Relaxed point defects in TaSb3O8 (Pc)

Each is one defect in a periodic cell, named by the atoms that it adds and removes. Nearby atoms may have rearranged, and its site needn't be the most stable one. Unless it was free, the lattice is the bulk crystal's, which may come from another functional.

O in place of one Ta atom (O65Sb24Ta7, charge -1, atomic moments summing to 1.7 μB), loosely relaxed in r2SCAN:
96
Lattice="0 -11.0128 0 9.7919 -5.5064 -0.0052 0.0329 0 11.866" pbc="T T T"
O 9.781 -14.987 0.03
Ta 4.952 -4.873 0.029
Sb 2.476 -7.56 0.065
Sb 7.404 -7.62 0.163
O 3.326 -9.235 0.555
O 3.517 -3.682 0.644
O 8.644 -14.572 0.681
O 3.868 -11.929 0.666
O 8.787 -11.929 0.677
O 8.354 -9.252 0.74
O 3.928 -6.466 0.716
O 8.746 -6.551 1.152
O 1.649 -2.24 1.844
O 6.637 -13.207 1.867
O 5.66 -10.484 1.881
O 1.63 -7.728 1.886
O 0.819 -5.001 1.877
O 5.673 -4.99 1.941
O 0.945 -10.481 1.955
O 6.447 -7.782 1.959
Sb 0.25 -1.116 2.699
Sb 5.141 -12.303 2.887
Sb 7.08 -9.542 3.019
Sb 0.213 -6.765 2.962
Sb 5.058 -6.763 3.036
Sb 2.16 -4.017 3.031
Sb 2.252 -9.57 3.074
Sb 7.126 -4.176 3.116
O 5.736 -14.167 4.119
O 1.688 -11.395 4.14
O 6.492 -11.409 4.136
O 0.794 -8.639 4.137
O 1.65 -5.913 4.119
O 6.532 -5.898 4.132
O 0.686 -3.158 4.061
O 5.661 -8.646 4.155
O 8.725 -10.452 5.332
O 8.332 -7.716 5.348
O 3.851 -4.935 5.303
O 8.716 -4.907 5.291
O 3.518 -2.181 5.344
O 8.373 -13.194 5.377
O 3.858 -10.432 5.365
O 3.481 -7.688 5.402
Ta 2.428 -11.714 5.92
Ta 7.332 -11.688 5.907
Ta 2.435 -6.164 5.937
Sb 4.906 -3.43 5.93
Sb 9.798 -14.443 5.958
Sb 4.893 -8.935 5.979
Sb 9.774 -8.914 5.951
Ta 7.378 -6.208 6.043
O 1.025 -1.844 6.489
O 5.869 -12.845 6.605
O 1.431 -10.09 6.636
O 0.982 -7.329 6.59
O 5.856 -7.349 6.64
O 1.445 -4.574 6.555
O 6.291 -4.59 6.586
O 6.315 -10.097 6.655
O 8.948 -14.307 7.806
O 3.264 -11.581 7.829
O 8.087 -11.578 7.836
O 9.066 -8.932 7.784
O 3.285 -6.057 7.822
O 8.083 -6.054 7.778
O 4.104 -3.312 7.814
O 4.054 -8.825 7.854
Sb 4.745 -12.539 8.822
Sb 7.651 -9.725 8.817
Sb 9.526 -12.546 8.89
Sb 2.653 -9.838 8.905
Sb 4.662 -7.051 8.913
Sb 7.583 -4.398 8.89
Sb 2.714 -4.277 8.951
Sb 0.151 -1.256 9.57
O 9.057 -16.084 9.979
O 8.097 -13.362 10.044
O 4.14 -10.619 10.036
O 3.366 -2.444 10.034
O 9.013 -10.64 10.068
O 3.173 -7.886 10.059
O 4.173 -5.149 10.089
O 8.378 -7.795 10.311
O 1.378 -0.767 11.122
O 6.301 -11.569 11.239
O 0.691 -8.493 11.218
O 1.49 -6.065 11.28
O 1.142 -3.401 11.284
O 6.094 -14.406 11.401
O 5.981 -8.817 11.382
O 6.431 -6.098 11.393
Ta 9.816 -10.35 11.835
Ta 4.905 -10.319 11.823
Sb 7.386 -13.021 11.852
Sb 2.543 -2.121 11.853

O in place of one Ta atom (O65Sb24Ta7, charge -3), loosely relaxed in r2SCAN:
96
Lattice="0 -11.0128 0 9.7919 -5.5064 -0.0052 0.0329 0 11.866" pbc="T T T"
Sb 7.355 -13.109 0.045
Ta 4.942 -10.352 0.015
Sb 2.506 -7.651 0.048
Sb 7.381 -7.603 0.042
Sb 2.473 -2.073 0.023
O 3.457 -3.655 0.644
O 3.862 -11.913 0.69
O 8.759 -11.909 0.73
O 3.551 -9.167 0.666
O 8.34 -9.249 0.663
O 8.825 -6.562 0.746
O 3.835 -6.398 0.695
O 8.16 -14.587 0.954
O 1.564 -2.105 1.834
O 6.412 -13.129 1.926
O 5.717 -10.463 1.898
O 1.614 -7.764 1.86
O 6.514 -7.731 1.913
O 0.83 -4.971 1.875
O 5.719 -4.946 1.87
O 0.499 -10.376 2.22
Sb 9.657 -6.67 2.563
Sb 7.238 -14.872 2.735
Sb 0.253 -6.766 2.914
Sb 7.098 -9.519 3
Sb 5.133 -6.696 2.999
Sb 2.156 -3.953 3.048
Sb 5.039 -12.252 3.106
Sb 2.103 -9.713 3.094
O 5.621 -14.06 4.091
O 5.664 -8.652 4.126
O 1.689 -5.89 4.1
O 1.67 -11.404 4.23
O 6.531 -11.38 4.176
O 0.867 -8.577 4.223
O 6.558 -5.98 4.155
O 0.744 -3.232 4.171
O 3.837 -4.891 5.315
O 8.791 -15.93 5.392
O 8.387 -13.191 5.415
O 8.774 -10.457 5.402
O 3.875 -10.405 5.393
O 3.508 -7.666 5.417
O 8.367 -7.714 5.427
O 3.496 -2.158 5.398
Ta 2.41 -11.675 5.936
Ta 2.454 -6.16 5.906
Ta 7.375 -6.152 5.911
Sb 4.925 -3.391 5.92
Ta 7.365 -11.674 5.956
Sb 0.031 -8.905 6.001
Sb 4.94 -8.91 5.977
Sb 0.022 -3.404 5.999
O 5.89 -12.821 6.624
O 1.004 -7.295 6.626
O 5.889 -7.32 6.634
O 6.302 -4.576 6.57
O 1.036 -1.842 6.619
O 1.442 -10.063 6.69
O 6.355 -10.075 6.653
O 1.461 -4.581 6.652
O 9.032 -8.866 7.841
O 8.092 -6.066 7.812
O 3.294 -6.04 7.806
O 4.092 -3.298 7.823
O 8.991 -14.289 7.851
O 8.134 -11.589 7.865
O 3.3 -11.542 7.859
O 4.142 -8.792 7.855
Sb 4.703 -12.518 8.904
Sb 9.583 -12.531 8.925
Sb 2.709 -9.786 8.927
Sb 7.612 -9.735 8.889
Sb 4.723 -6.997 8.88
Sb 2.674 -4.281 8.873
Sb 7.56 -4.278 8.961
Sb 9.564 -6.77 9.076
O 8.947 -5.133 9.999
O 3.241 -2.365 10.037
O 8.198 -13.41 10.106
O 4.196 -10.607 10.065
O 9.028 -10.636 10.071
O 3.296 -7.856 10.051
O 8.183 -7.875 10.082
O 4.119 -5.114 10.056
O 1.615 -11.48 10.947
O 1.231 -9.088 11.142
O 6.36 -11.614 11.275
O 6.023 -8.852 11.312
O 1.36 -6.238 11.276
O 6.321 -6.112 11.306
O 1.078 -3.321 11.32
O 5.949 -3.328 11.288
Ta 9.82 -10.364 11.85
O 1.134 -10.311 11.842
Ta 4.923 -4.837 11.85

O in place of one Ta atom (O65Sb24Ta7, charge -5), loosely relaxed in r2SCAN:
96
Lattice="0 -11.0128 0 9.7919 -5.5064 -0.0052 0.0329 0 11.866" pbc="T T T"
Sb 7.644 -13.304 0.032
Ta 5.001 -10.457 0.007
Ta 9.787 -10.359 -0.003
Ta 4.937 -4.861 0.02
Sb 7.389 -7.644 0.087
O 3.43 -9.264 0.512
O 3.45 -3.706 0.608
O 3.859 -11.962 0.682
O 8.878 -6.59 0.687
O 3.916 -6.489 0.669
O 8.792 -11.888 0.832
O 8.331 -9.253 0.759
O 8.005 -14.799 1.222
O 0.983 -10.461 1.819
O 1.564 -2.197 1.823
O 5.663 -10.413 1.937
O 1.687 -7.709 1.863
O 0.799 -4.948 1.924
O 6.448 -13.126 2.012
O 6.539 -7.716 1.961
O 5.619 -4.963 1.954
Sb 9.785 -6.499 2.447
Sb 0.243 -6.769 2.883
Sb 7.102 -14.876 2.951
Sb 2.251 -9.63 3.02
Sb 7.112 -9.519 3.024
Sb 5.085 -6.723 3.02
Sb 2.13 -3.924 3.046
Sb 5.036 -12.218 3.061
O 5.492 -14.056 4.109
O 0.798 -8.683 4.115
O 1.693 -5.927 4.103
O 6.512 -11.381 4.19
O 1.725 -11.333 4.171
O 5.67 -8.673 4.154
O 6.471 -6.003 4.209
O 0.702 -3.219 4.159
O 3.851 -4.941 5.314
O 8.354 -13.233 5.4
O 3.907 -10.46 5.409
O 8.778 -10.491 5.377
O 8.303 -7.784 5.421
O 3.487 -7.713 5.421
O 8.797 -4.98 5.378
O 3.428 -2.201 5.437
Ta 2.38 -11.675 5.907
Sb 0.028 -8.945 5.942
Ta 2.442 -6.174 5.897
Sb 4.882 -3.413 5.935
Ta 7.365 -11.686 5.958
Sb 4.926 -8.943 5.983
Sb 9.803 -8.926 5.99
Ta 7.384 -6.197 5.957
O 6.305 -4.56 6.545
O 0.983 -1.814 6.543
O 5.857 -12.831 6.615
O 0.98 -7.325 6.553
O 1.479 -4.59 6.607
O 1.461 -10.053 6.676
O 6.363 -10.083 6.659
O 5.843 -7.35 6.677
O 8.995 -14.343 7.8
O 8.113 -11.585 7.836
O 9.118 -8.971 7.836
O 3.307 -6.083 7.806
O 8.02 -6.09 7.783
O 4.109 -3.354 7.826
O 3.285 -11.601 7.863
O 4.122 -8.857 7.863
Sb 4.746 -7.059 8.845
Sb 4.746 -12.57 8.857
Sb 9.558 -12.6 8.902
Sb 7.676 -9.714 8.877
Sb 7.572 -4.43 8.86
Sb 2.722 -4.328 8.946
Sb 2.729 -9.857 8.995
Sb 0.116 -1.246 9.54
O 8.024 -13.331 9.924
O 4.252 -10.69 10.048
O 3.295 -7.889 10.006
O 9.018 -5.092 9.985
O 3.357 -2.483 10.037
O 8.991 -10.665 10.124
O 4.181 -5.161 10.063
O 8.296 -7.876 10.179
O 0.977 -8.478 10.863
O 1.478 -11.735 11.004
O 6.03 -8.898 11.341
O 6.371 -6.139 11.348
O 1.043 -3.332 11.272
O 1.518 -5.986 11.366
O 6.068 -3.408 11.368
O 6.419 -11.726 11.457
O 9.691 -14.227 11.802
Sb 2.515 -7.621 11.86
Sb 2.501 -2.115 11.852

O in place of one Ta atom (O65Sb24Ta7, charge -7), loosely relaxed in r2SCAN:
96
Lattice="0 -11.0128 0 9.7919 -5.5064 -0.0052 0.0329 0 11.866" pbc="T T T"
Ta 5.061 -10.476 0.009
Sb 2.536 -7.601 0.024
Ta 0.05 -4.812 0.007
Ta 4.908 -4.794 0.037
Sb 7.7 -13.324 0.052
Sb 7.413 -7.623 0.092
O 3.431 -9.271 0.57
O 3.471 -3.642 0.592
O 8.347 -9.264 0.747
O 8.986 -6.652 0.66
O 8.849 -11.927 0.822
O 3.931 -6.448 0.772
O 4.143 -11.916 0.952
O 8.032 -14.807 1.273
O 1.062 -10.551 1.793
O 1.684 -7.732 1.879
O 0.801 -4.964 1.949
O 6.484 -13.09 2.015
O 5.792 -10.341 1.962
O 6.59 -7.67 1.985
O 5.611 -4.918 1.986
O 1.477 -2.288 2.011
Sb 9.78 -6.517 2.498
Sb 5.035 -12.088 2.94
Sb 0.239 -6.771 2.891
Sb 7.08 -14.825 2.993
Sb 2.267 -9.639 3.009
Sb 5.082 -6.692 2.955
Sb 7.174 -9.468 3.106
Sb 2.123 -3.906 3.078
O 0.79 -8.72 4.104
O 1.669 -5.975 4.148
O 5.426 -3.057 4.06
O 1.707 -11.336 4.188
O 6.608 -11.347 4.162
O 5.673 -8.694 4.191
O 6.49 -6 4.166
O 0.7 -3.257 4.234
O 3.842 -4.972 5.326
O 8.351 -13.254 5.395
O 8.805 -10.515 5.397
O 8.318 -7.785 5.441
O 3.472 -7.742 5.443
O 8.799 -4.996 5.352
O 3.365 -2.243 5.436
O 3.89 -10.467 5.457
Sb 9.807 -14.471 5.928
Ta 2.383 -11.683 5.92
Ta 7.36 -11.692 5.937
Ta 2.448 -6.198 5.937
Ta 7.356 -6.197 5.896
Sb 4.863 -3.412 5.889
Sb 9.799 -8.956 6.035
Sb 4.929 -8.943 6.03
O 5.833 -12.816 6.545
O 6.326 -4.525 6.464
O 6.396 -10.091 6.644
O 0.974 -7.367 6.57
O 5.866 -7.309 6.619
O 0.97 -1.837 6.593
O 1.385 -10.123 6.695
O 1.46 -4.629 6.657
O 8.988 -14.361 7.805
O 8.127 -11.637 7.833
O 9.017 -9 7.84
O 3.315 -6.115 7.824
O 7.965 -6.015 7.763
O 4.144 -3.372 7.788
O 3.245 -11.618 7.866
O 4.257 -8.864 7.887
Sb 4.728 -12.549 8.837
Sb 7.441 -4.295 8.829
Sb 9.596 -12.61 8.89
Sb 7.638 -9.812 8.94
Sb 4.749 -7.132 8.85
Sb 2.768 -4.293 8.99
Sb 2.49 -10.028 9.139
Sb 9.586 -6.718 9.171
O 8.062 -13.362 9.925
O 8.737 -5.14 9.994
O 3.421 -2.523 9.983
O 1.499 -11.431 10.099
O 9.024 -10.722 10.122
O 8.156 -7.935 10.132
O 3.365 -7.822 10.106
O 4.209 -5.13 10.099
O 4.167 -10.783 10.153
O 1.002 -8.447 10.881
O 0.989 -3.324 11.197
O 6.118 -14.404 11.372
O 6.498 -11.701 11.419
O 6.027 -8.87 11.396
O 6.362 -6.122 11.442
O 1.582 -5.959 11.404
O 9.713 -14.295 11.792
Sb 2.447 -1.939 11.849

O in place of one Ta atom (O65Sb24Ta7, charge +2, atomic moments summing to 0.8 μB), loosely relaxed in r2SCAN:
96
Lattice="0 -11.0128 0 9.7919 -5.5064 -0.0052 0.0329 0 11.866" pbc="T T T"
Ta 4.856 -10.392 0.049
Sb 7.345 -7.6 0.024
Sb 7.332 -13.149 0.142
Ta 9.697 -10.422 0.101
Sb 2.521 -7.575 0.097
O 3.575 -11.875 0.548
O 3.294 -9.253 0.541
O 8.835 -6.515 0.582
O 8.338 -9.208 0.673
O 3.457 -3.701 0.68
O 3.901 -6.454 0.77
O 8.649 -11.926 0.858
O 8.149 -14.62 1.219
O 1.445 -2.223 1.684
O 0.901 -10.465 1.863
O 5.574 -10.436 1.945
O 1.618 -7.775 1.894
O 6.542 -7.705 1.928
O 0.802 -4.992 1.913
O 5.672 -4.951 1.905
O 6.279 -13.139 1.961
Sb 9.702 -6.544 2.357
Sb 7.006 -14.853 2.856
Sb 7.097 -9.525 2.998
Sb 0.269 -6.789 3.039
Sb 5.15 -6.694 3.018
Sb 2.123 -3.883 3.01
Sb 2.172 -9.655 3.076
Sb 4.999 -12.157 3.158
O 1.722 -5.85 4.141
O 6.668 -5.781 4.11
O 5.638 -14.036 4.167
O 6.511 -11.335 4.207
O 0.845 -8.608 4.235
O 5.743 -8.597 4.169
O 0.803 -3.07 4.235
O 1.618 -11.225 4.423
O 8.423 -13.132 5.44
O 3.544 -7.651 5.416
O 3.967 -4.887 5.372
O 8.901 -15.898 5.547
O 3.881 -10.387 5.516
O 8.796 -10.374 5.461
O 8.439 -7.644 5.548
O 3.437 -2.152 5.55
Ta 2.522 -6.123 5.914
Ta 7.423 -6.107 5.904
Ta 2.476 -11.612 6.013
Ta 7.399 -11.621 5.992
Sb 4.989 -8.85 5.996
Sb 0.098 -3.359 6.026
Sb 4.962 -3.37 6.031
Sb 0.081 -8.817 6.081
O 5.903 -12.767 6.636
O 1.067 -7.238 6.646
O 5.923 -7.213 6.599
O 6.381 -10.002 6.705
O 1.556 -4.483 6.655
O 6.451 -4.488 6.715
O 0.944 -1.711 7.03
O 1.542 -9.948 7.114
O 3.324 -6.005 7.825
O 8.946 -14.212 7.875
O 8.111 -11.537 7.913
O 4.112 -8.759 7.858
O 8.175 -6.072 7.904
O 4.207 -3.3 7.895
O 3.296 -11.524 7.963
O 9.12 -8.856 7.982
Sb 7.537 -4.244 8.822
Sb 2.778 -9.801 8.866
Sb 9.606 -7.078 8.868
Sb 2.698 -4.259 8.872
Sb 4.786 -12.504 8.96
Sb 7.547 -9.78 8.962
Sb 4.682 -6.976 8.952
Sb 9.573 -12.459 9.061
O 9.202 -5.204 9.821
O 1.406 -1.375 9.924
O 3.173 -7.936 10
O 4.109 -10.613 10.069
O 1.187 -9.298 10.14
O 8.237 -7.9 10.076
O 4.049 -5.23 10.115
O 3.57 -2.573 10.14
O 8.248 -13.465 10.237
O 8.908 -10.706 10.173
O 0.323 -10.212 10.793
O 1.157 -3.631 11.247
O 1.207 -6.428 11.284
O 6.301 -6.132 11.273
O 6.227 -11.689 11.366
O 5.957 -8.892 11.371
O 6.031 -3.405 11.352
Sb 2.434 -2.239 11.732
Ta 4.907 -4.834 11.847

O in place of one Ta atom (O65Sb24Ta7, charge +4, atomic moments summing to 0.9 μB), loosely relaxed in r2SCAN:
96
Lattice="0 -11.0128 0 9.7919 -5.5064 -0.0052 0.0329 0 11.866" pbc="T T T"
Ta 4.94 -10.434 0.006
Sb 2.54 -7.611 0.032
Ta 0.029 -4.94 0.036
Ta 4.939 -4.89 0.035
Sb 7.412 -7.669 0.238
Sb 7.389 -13.22 0.28
O 3.568 -11.84 0.529
O 3.389 -9.229 0.628
O 3.591 -3.666 0.633
O 8.507 -9.205 0.706
O 8.773 -12.003 0.808
O 3.888 -6.446 0.751
O 8.307 -14.633 1.678
O 1.587 -2.352 1.652
O 1.551 -7.83 1.785
O 8.55 -6.736 1.828
O 0.924 -5.082 1.821
O 0.965 -10.621 1.876
O 5.56 -10.535 1.949
O 6.286 -7.901 1.894
O 6.35 -13.239 2.026
O 5.677 -5.005 1.966
Sb 0.439 -1.244 2.744
Sb 2.235 -9.501 2.847
Sb 0.177 -6.811 2.99
Sb 5.042 -6.772 3.016
Sb 2.201 -4.069 2.984
Sb 5.005 -12.224 3.079
Sb 7.033 -9.584 3.058
Sb 7.03 -4.062 3.07
O 0.653 -3.013 3.958
O 0.827 -8.566 4.069
O 1.665 -5.837 4.108
O 6.587 -5.823 4.079
O 5.771 -14.096 4.216
O 6.421 -11.318 4.223
O 5.676 -8.62 4.18
O 1.406 -11.517 4.288
O 8.445 -15.526 4.881
O 8.478 -12.892 5.331
O 3.907 -4.864 5.327
O 3.726 -10.341 5.385
O 8.591 -10.123 5.428
O 3.537 -7.584 5.373
O 8.641 -7.327 5.429
O 3.423 -2.12 5.486
Sb 9.753 -14.287 5.865
Ta 2.458 -6.111 5.924
Ta 2.414 -11.579 5.975
Ta 7.32 -11.536 6.006
Sb 4.878 -8.864 5.976
Ta 7.339 -6.042 5.962
Sb 4.909 -3.369 5.999
Sb 0.031 -3.249 6.009
O 5.999 -7.259 6.481
O 1.447 -4.444 6.515
O 5.91 -12.785 6.61
O 1.202 -10.085 6.622
O 1.049 -7.279 6.561
O 6.204 -10.033 6.74
O 6.375 -4.506 6.72
O 1.017 -1.75 7.092
O 8.855 -14.146 7.742
O 3.31 -11.489 7.83
O 4.058 -8.706 7.817
O 3.31 -5.983 7.808
O 8.317 -5.934 7.826
O 4.192 -3.266 7.847
O 8.091 -11.445 7.896
O 9.053 -8.722 7.974
Sb 4.821 -12.461 8.826
Sb 7.586 -15.137 8.924
Sb 4.694 -6.959 8.918
Sb 9.658 -6.998 8.905
Sb 2.765 -4.229 8.918
Sb 9.554 -12.446 8.97
Sb 2.768 -9.786 8.955
Sb 7.576 -9.697 9.027
O 9.288 -16.059 9.835
O 4.222 -10.608 10.031
O 1.426 -1.271 10.044
O 8.945 -10.678 10.147
O 3.291 -7.919 10.052
O 4.17 -5.208 10.107
O 3.643 -2.556 10.076
O 8.252 -13.462 10.227
O 8.386 -7.781 10.232
O 1.072 -9.101 10.598
O 0.209 -10.106 11.019
O 1.308 -6.373 11.196
O 1.272 -3.639 11.2
O 6.256 -11.797 11.449
O 6.127 -8.985 11.364
O 6.482 -6.17 11.449
O 6.257 -3.558 11.445
Sb 2.526 -2.224 11.665

O in place of one Ta atom (O65Sb24Ta7, charge -2, atomic moments summing to 0.9 μB), loosely relaxed in r2SCAN:
96
Lattice="0 -11.0128 0 9.7919 -5.5064 -0.0052 0.0329 0 11.866" pbc="T T T"
O 9.761 -14.987 -0.002
Sb 7.356 -13.028 0.001
Ta 9.782 -10.34 -0.006
Ta 4.928 -4.872 0.023
Sb 2.471 -2.113 -0.001
Sb 2.462 -7.554 0.073
Sb 7.378 -7.611 0.091
O 3.334 -9.224 0.548
O 3.495 -3.675 0.621
O 8.687 -14.509 0.734
O 3.841 -11.927 0.684
O 8.754 -11.89 0.691
O 8.35 -9.216 0.731
O 3.909 -6.453 0.735
O 8.745 -6.478 0.83
O 1.565 -2.232 1.815
O 6.637 -13.217 1.885
O 0.93 -10.481 1.92
O 5.674 -10.48 1.886
O 6.485 -7.753 1.946
O 1.621 -7.719 1.876
O 0.806 -4.984 1.89
O 5.687 -4.998 1.929
Sb 0.013 -1.079 2.529
Sb 5.158 -12.293 2.923
Sb 7.104 -9.528 3
Sb 0.241 -6.77 2.98
Sb 5.068 -6.772 3.033
Sb 2.143 -3.96 3.037
Sb 2.242 -9.648 3.085
Sb 7.125 -4.172 3.111
O 5.745 -14.169 4.124
O 6.522 -11.408 4.141
O 0.802 -8.656 4.141
O 1.684 -5.933 4.124
O 6.532 -5.895 4.138
O 1.734 -11.354 4.173
O 5.688 -8.639 4.152
O 0.725 -3.249 4.154
O 3.861 -4.932 5.309
O 8.721 -4.908 5.317
O 3.541 -2.185 5.331
O 8.385 -13.202 5.386
O 8.755 -10.472 5.374
O 3.894 -10.435 5.389
O 3.503 -7.694 5.41
O 8.351 -7.738 5.409
Ta 2.43 -11.716 5.884
Ta 7.354 -11.686 5.93
Ta 2.451 -6.173 5.934
Sb 4.916 -3.431 5.945
Sb 0.021 -8.941 5.97
Sb 4.916 -8.934 5.988
Ta 7.397 -6.221 6.035
Sb 0.025 -3.427 5.988
O 1.063 -1.863 6.536
O 5.881 -12.847 6.611
O 1.001 -7.34 6.596
O 5.865 -7.344 6.64
O 1.472 -4.606 6.623
O 6.297 -4.592 6.602
O 1.443 -10.093 6.664
O 6.341 -10.092 6.652
O 8.955 -14.308 7.815
O 3.276 -11.571 7.843
O 9.102 -8.957 7.813
O 3.297 -6.057 7.828
O 8.076 -6.056 7.783
O 4.097 -3.308 7.819
O 8.089 -11.59 7.854
O 4.066 -8.824 7.865
Sb 4.734 -12.535 8.848
Sb 9.524 -12.54 8.909
Sb 2.647 -9.854 8.879
Sb 7.661 -9.701 8.851
Sb 4.659 -7.045 8.937
Sb 7.575 -4.4 8.873
Sb 2.697 -4.277 8.934
Sb 0.14 -1.271 9.569
O 4.135 -10.622 10.045
O 9.045 -5.085 9.966
O 3.355 -2.44 10.044
O 8.11 -13.366 10.066
O 9.001 -10.648 10.09
O 3.169 -7.86 10.073
O 4.159 -5.138 10.084
O 8.316 -7.839 10.216
O 1.395 -11.756 11.08
O 0.716 -8.503 11.198
O 1.1 -3.374 11.247
O 6.276 -11.597 11.254
O 6.344 -6.132 11.315
O 1.483 -6.046 11.295
O 6.109 -14.425 11.425
O 5.969 -8.84 11.371
Ta 4.881 -10.337 11.832

O in place of one Ta atom (O65Sb24Ta7, charge -4, atomic moments summing to 0.8 μB), loosely relaxed in r2SCAN:
96
Lattice="0 -11.0128 0 9.7919 -5.5064 -0.0052 0.0329 0 11.866" pbc="T T T"
Ta 4.91 -10.367 0.016
Ta 9.764 -10.394 0.001
Sb 2.553 -7.568 0.041
Sb 7.327 -13.135 0.065
Sb 7.384 -7.627 0.086
O 3.476 -9.194 0.639
O 3.43 -3.722 0.642
O 8.795 -11.998 0.716
O 3.85 -11.947 0.668
O 8.315 -9.281 0.728
O 3.931 -6.43 0.72
O 8.841 -6.576 0.755
O 7.969 -14.676 1.005
O 1.56 -2.216 1.832
O 0.951 -10.473 1.875
O 5.666 -10.432 1.925
O 1.692 -7.706 1.879
O 0.79 -4.99 1.895
O 5.669 -4.933 1.909
O 6.393 -13.086 1.959
O 6.526 -7.717 1.95
Sb 9.789 -6.544 2.505
Sb 7.155 -14.87 2.827
Sb 0.247 -6.803 2.92
Sb 7.095 -9.511 3.011
Sb 5.117 -6.681 3.034
Sb 2.122 -3.954 3.031
Sb 5.009 -12.205 3.101
Sb 2.243 -9.633 3.059
O 5.57 -14.058 4.077
O 0.791 -8.658 4.13
O 5.667 -8.651 4.143
O 1.665 -5.935 4.112
O 0.696 -3.243 4.15
O 6.507 -11.381 4.191
O 1.718 -11.343 4.181
O 6.533 -5.943 4.167
O 3.853 -4.939 5.292
O 8.355 -13.219 5.408
O 3.913 -10.454 5.404
O 8.779 -10.502 5.407
O 8.317 -7.771 5.42
O 3.477 -7.714 5.416
O 8.799 -4.953 5.377
O 3.461 -2.188 5.394
Ta 2.388 -11.681 5.912
Ta 2.444 -6.175 5.903
Sb 4.9 -3.416 5.907
Ta 7.351 -11.684 5.962
Sb 0.02 -8.926 5.971
Sb 4.93 -8.931 5.974
Sb 9.804 -8.928 5.989
Ta 7.394 -6.182 5.951
O 1.007 -1.829 6.543
O 5.848 -12.827 6.611
O 0.981 -7.313 6.577
O 5.84 -7.327 6.64
O 1.491 -4.581 6.607
O 6.302 -4.56 6.554
O 6.366 -10.071 6.657
O 1.462 -10.049 6.662
O 8.966 -14.316 7.825
O 9.113 -8.985 7.83
O 3.306 -6.079 7.802
O 8.022 -6.09 7.774
O 4.098 -3.342 7.81
O 3.276 -11.585 7.859
O 8.061 -11.616 7.889
O 4.141 -8.836 7.859
Sb 4.751 -7.04 8.843
Sb 4.716 -12.576 8.852
Sb 9.507 -12.561 8.945
Sb 2.715 -9.818 8.946
Sb 7.658 -9.688 8.877
Sb 7.608 -4.46 8.885
Sb 2.697 -4.32 8.914
Sb 0.162 -1.293 9.537
O 9.096 -5.118 9.944
O 3.336 -7.878 10.044
O 3.323 -2.481 10.025
O 8.165 -13.419 10.138
O 8.981 -10.665 10.099
O 4.176 -10.644 10.075
O 4.147 -5.165 10.065
O 8.309 -7.864 10.192
O 1.433 -11.783 11.046
O 1.255 -8.802 11.005
O 5.881 -14.295 11.288
O 6.366 -11.594 11.331
O 5.997 -8.845 11.342
O 1.454 -6.103 11.302
O 6.381 -6.092 11.336
O 1.062 -3.402 11.285
Ta 4.96 -4.838 11.848
O 0.266 -9.118 11.861
Sb 2.501 -2.141 11.862

O in place of one Ta atom (O65Sb24Ta7, charge -6, atomic moments summing to 0.9 μB), loosely relaxed in r2SCAN:
96
Lattice="0 -11.0128 0 9.7919 -5.5064 -0.0052 0.0329 0 11.866" pbc="T T T"
Ta 5.053 -10.449 0.013
Sb 2.523 -7.596 0.019
Ta 4.92 -4.804 0.023
Sb 7.685 -13.299 0.05
Sb 7.414 -7.61 0.08
O 3.44 -9.261 0.543
O 3.465 -3.676 0.618
O 8.353 -9.242 0.717
O 8.963 -6.617 0.653
O 3.957 -6.473 0.73
O 4.001 -11.924 0.8
O 8.847 -11.89 0.807
O 8.013 -14.792 1.264
O 1.048 -10.512 1.792
O 1.695 -7.706 1.873
O 0.817 -4.936 1.92
O 1.498 -2.229 1.928
O 6.464 -13.097 2.02
O 5.72 -10.377 1.961
O 6.574 -7.686 1.98
O 5.614 -4.935 1.985
Sb 9.774 -6.491 2.466
Sb 0.251 -6.743 2.875
Sb 7.084 -14.845 2.981
Sb 5.027 -12.152 2.999
Sb 2.257 -9.638 3.026
Sb 5.071 -6.702 2.965
Sb 2.128 -3.866 3.036
Sb 7.127 -9.482 3.085
O 5.45 -14.052 4.096
O 0.773 -8.711 4.093
O 1.683 -5.951 4.126
O 6.534 -11.366 4.182
O 1.724 -11.337 4.189
O 5.658 -8.694 4.195
O 6.469 -6.015 4.196
O 0.685 -3.236 4.186
O 3.854 -4.968 5.338
O 8.339 -13.245 5.379
O 8.775 -10.501 5.377
O 8.296 -7.787 5.421
O 3.467 -7.736 5.435
O 8.775 -4.993 5.372
O 3.902 -10.49 5.469
O 3.38 -2.234 5.475
Sb 9.801 -14.463 5.919
Ta 2.372 -11.672 5.936
Ta 7.353 -11.694 5.939
Ta 2.436 -6.19 5.915
Ta 7.347 -6.203 5.912
Sb 4.87 -3.421 5.923
Sb 4.91 -8.95 6.039
Sb 9.792 -8.944 5.997
O 0.959 -7.346 6.549
O 6.326 -4.553 6.523
O 5.845 -12.83 6.589
O 1.446 -4.616 6.632
O 0.942 -1.824 6.574
O 1.39 -10.101 6.674
O 6.383 -10.094 6.666
O 5.857 -7.33 6.659
O 8.968 -14.338 7.784
O 8.141 -11.612 7.823
O 9.019 -8.946 7.833
O 3.294 -6.111 7.826
O 8.043 -6.097 7.8
O 4.159 -3.384 7.824
O 3.204 -11.667 7.92
O 4.161 -8.884 7.876
Sb 4.752 -12.562 8.832
Sb 4.711 -7.18 8.842
Sb 9.599 -12.609 8.885
Sb 7.632 -9.813 8.902
Sb 7.519 -4.332 8.874
Sb 2.769 -4.329 8.979
Sb 9.59 -6.792 9.14
Sb 2.507 -10.109 9.28
O 8.06 -13.359 9.919
O 8.952 -5.111 9.936
O 3.462 -2.531 10.036
O 4.267 -10.717 10.094
O 9.034 -10.696 10.098
O 3.29 -7.891 10.069
O 8.171 -7.893 10.099
O 4.194 -5.158 10.102
O 1.722 -11.522 10.543
O 0.984 -8.448 10.898
O 1.003 -3.278 11.186
O 6.102 -14.387 11.376
O 6.484 -11.693 11.441
O 6.035 -8.853 11.375
O 6.404 -6.091 11.405
O 1.582 -5.948 11.376
O 9.692 -14.266 11.811
Sb 2.497 -1.976 11.791
Ta 0.085 -4.8 11.851
